Relaxed surfaces of Fe2O3 (Cmcm)

Miller indices refer to the conventional cell with roughly a = 2.9 Å, b = 9.5 Å, c = 7.3 Å. A slab's termination, or an adsorbate's site, needn't be the most stable one. Unless it was free, the lattice is the bulk crystal's, which may come from another functional.

A (011) slab (16 Fe and 24 O atoms), relaxed in r2SCAN+U with the first 16 atoms held:
40
Lattice="2.8162 0 0 0 11.8645 0 0 0 25.1728" pbc="T T F"
O 0 7.712 10.8
Fe 1.408 0.155 11.135
Fe 0 3.15 11.157
Fe 1.408 6.145 11.179
Fe 1.408 9.083 11.157
O 0 10.453 11.513
O 0 1.283 11.993
O 1.408 3.858 12.383
O 0 6.197 12.789
O 1.408 8.772 13.179
O 1.408 11.466 13.66
Fe 0 0.972 14.016
Fe 0 3.909 13.994
Fe 1.408 6.904 14.016
Fe 0 9.899 14.038
O 1.408 2.343 14.372
O 0 10.169 7.296
O 1.408 1.239 7.491
O 1.408 4.147 7.826
O 1.408 6.947 8.051
Fe 1.408 11.248 8.109
Fe 0 5.383 8.243
Fe 0 8.48 8.281
Fe 0 2.194 8.37
O 1.408 9.385 9.267
O 0 0.159 9.498
O 1.408 2.549 9.913
O 0 5.132 10.219
O 1.408 4.922 14.954
O 0 7.506 15.26
O 1.408 9.896 15.675
O 0 0.669 15.906
Fe 1.408 7.861 16.803
Fe 1.408 1.575 16.892
Fe 1.408 4.672 16.93
O 0 3.107 17.121
Fe 0 10.671 17.064
O 0 5.907 17.347
O 0 8.816 17.682
O 1.408 11.75 17.877

A (023) slab (20 Fe and 30 O atoms, net moment 0.6 μB), relaxed in r2SCAN+U with the first 19 atoms held:
50
Lattice="2.8162 0 0 1.4081 15.8779 0 0 0 25.0187" pbc="T T F"
Fe 1.408 13.879 10.884
O 2.816 6.845 11.344
O 2.816 9.582 11.331
O 2.816 1.868 11.446
O 1.408 4.242 11.424
Fe 1.408 10.994 11.435
O 2.816 12.407 11.538
O 2.816 15.143 11.526
Fe 1.408 8.109 11.985
Fe 2.816 5.159 12.503
Fe 1.408 2.209 13.021
O 1.408 11.053 13.481
O 1.408 13.789 13.468
O 1.408 6.076 13.583
O 2.816 8.45 13.561
Fe 2.816 15.202 13.572
O 2.816 0.736 13.675
O 2.816 3.473 13.663
Fe 2.816 12.316 14.122
O 1.408 14.095 7.109
O 2.816 11.162 7.398
Fe 1.408 12.34 7.98
Fe 2.816 14.972 8.067
Fe 2.816 9.764 8.813
O 1.408 8.268 8.86
O 2.816 0.115 9.111
O 1.408 5.427 9.108
O 1.408 2.715 9.255
Fe 2.816 6.797 9.346
O 2.816 13.453 9.288
O 1.408 10.914 9.504
Fe 2.816 3.917 9.831
Fe 1.408 1.088 10.273
Fe 1.408 9.384 14.628
Fe 2.816 6.363 15.334
O 2.816 15.264 15.473
Fe 2.816 3.428 15.679
O 1.408 7.684 15.71
O 2.816 10.291 15.682
O 1.408 12.678 15.718
O 1.408 4.764 15.842
O 1.408 2.025 16.161
Fe 2.816 0.407 16.291
Fe 2.816 13.612 16.948
Fe 1.408 10.801 17.245
O 2.816 6.596 17.609
O 1.408 14.861 17.557
Fe 1.408 7.838 17.717
O 2.816 11.96 17.896
O 2.816 9.209 17.987

A (001) slab (16 Fe and 24 O atoms), relaxed in r2SCAN+U with the first 16 atoms held:
40
Lattice="2.8162 0 0 0 9.4378 0 0 0 28.5198" pbc="T T F"
O 1.408 1.306 11.915
O 0 6.025 11.915
Fe 0 0 12.462
Fe 1.408 4.719 12.462
O 0 3.413 13.01
O 1.408 8.132 13.01
O 0 0.979 14.26
Fe 1.408 2.396 14.26
O 1.408 5.697 14.26
Fe 0 7.115 14.26
O 0 3.413 15.51
O 1.408 8.132 15.51
Fe 0 0 16.057
Fe 1.408 4.719 16.057
O 1.408 1.306 16.605
O 0 6.025 16.605
O 1.408 5.735 7.109
Fe 0 6.902 7.582
O 1.408 8.35 7.939
O 0 3.331 8.582
Fe 1.408 4.533 8.707
Fe 0 9.428 8.958
O 1.408 1.206 9.396
O 0 6.103 9.398
Fe 0 2.415 10.534
O 0 8.409 10.609
O 1.408 3.788 10.724
Fe 1.408 6.978 10.753
Fe 0 2.259 17.767
O 0 8.507 17.796
O 1.408 3.69 17.911
Fe 1.408 7.134 17.986
O 1.408 1.384 19.122
O 0 5.925 19.124
Fe 1.408 4.71 19.562
Fe 0 9.252 19.813
O 1.408 8.05 19.938
O 0 3.631 20.581
Fe 1.408 2.183 20.938
O 0 1.017 21.411

A (021) slab (24 Fe and 36 O atoms, net moment 4 μB), relaxed in r2SCAN+U with the first 22 atoms held:
60
Lattice="5.6324 0 0 1.4081 8.6002 0 0 0 25.9753" pbc="T T F"
Fe 2.816 8.184 11.015
Fe 5.632 8.184 11.015
O 1.408 4.919 11.595
O 4.224 4.919 11.595
O 2.816 0.758 11.807
O 5.632 0.758 11.807
Fe 1.408 2.361 11.971
Fe 4.224 2.361 11.971
O 2.816 7.218 12.819
O 5.632 7.218 12.819
Fe 2.816 5.179 12.988
Fe 5.632 5.179 12.988
O 2.816 3.139 13.156
O 5.632 3.139 13.156
Fe 1.408 7.996 14.004
Fe 4.224 7.996 14.004
O 1.408 0.999 14.169
O 4.224 0.999 14.169
O 1.408 5.438 14.38
O 4.224 5.438 14.38
Fe 2.816 2.173 14.96
Fe 5.632 2.173 14.96
O 2.747 7.512 7.302
O 5.734 7.494 7.344
Fe 1.441 6.133 7.45
O 5.664 2.12 7.705
O 2.959 2.455 7.761
Fe 5.64 0.227 8.002
Fe 4.232 8.036 8.338
O 1.375 4.711 8.786
Fe 1.453 2.621 8.906
Fe 4.248 2.674 8.911
O 4.192 4.596 8.891
O 1.466 0.6 9.309
O 4.187 0.646 9.325
Fe 2.793 5.212 10.107
Fe 5.602 5.238 10.094
O 4.241 6.973 10.075
O 1.413 6.991 10.232
O 5.567 2.943 10.346
O 2.749 2.947 10.457
O 5.7 7.41 15.518
O 2.882 7.414 15.629
O 1.404 3.366 15.743
O 4.208 3.384 15.901
Fe 2.846 5.119 15.881
Fe 5.656 5.145 15.869
O 2.853 1.111 16.65
O 5.574 1.157 16.666
O 4.257 5.761 17.084
Fe 1.363 7.736 17.069
Fe 4.201 7.683 17.065
O 1.441 5.646 17.189
Fe 4.216 2.321 17.637
Fe 1.4 1.53 17.973
O 5.49 7.902 18.215
O 2.784 8.237 18.27
Fe 1.376 4.224 18.525
O 2.714 2.863 18.631
O 5.702 2.845 18.673
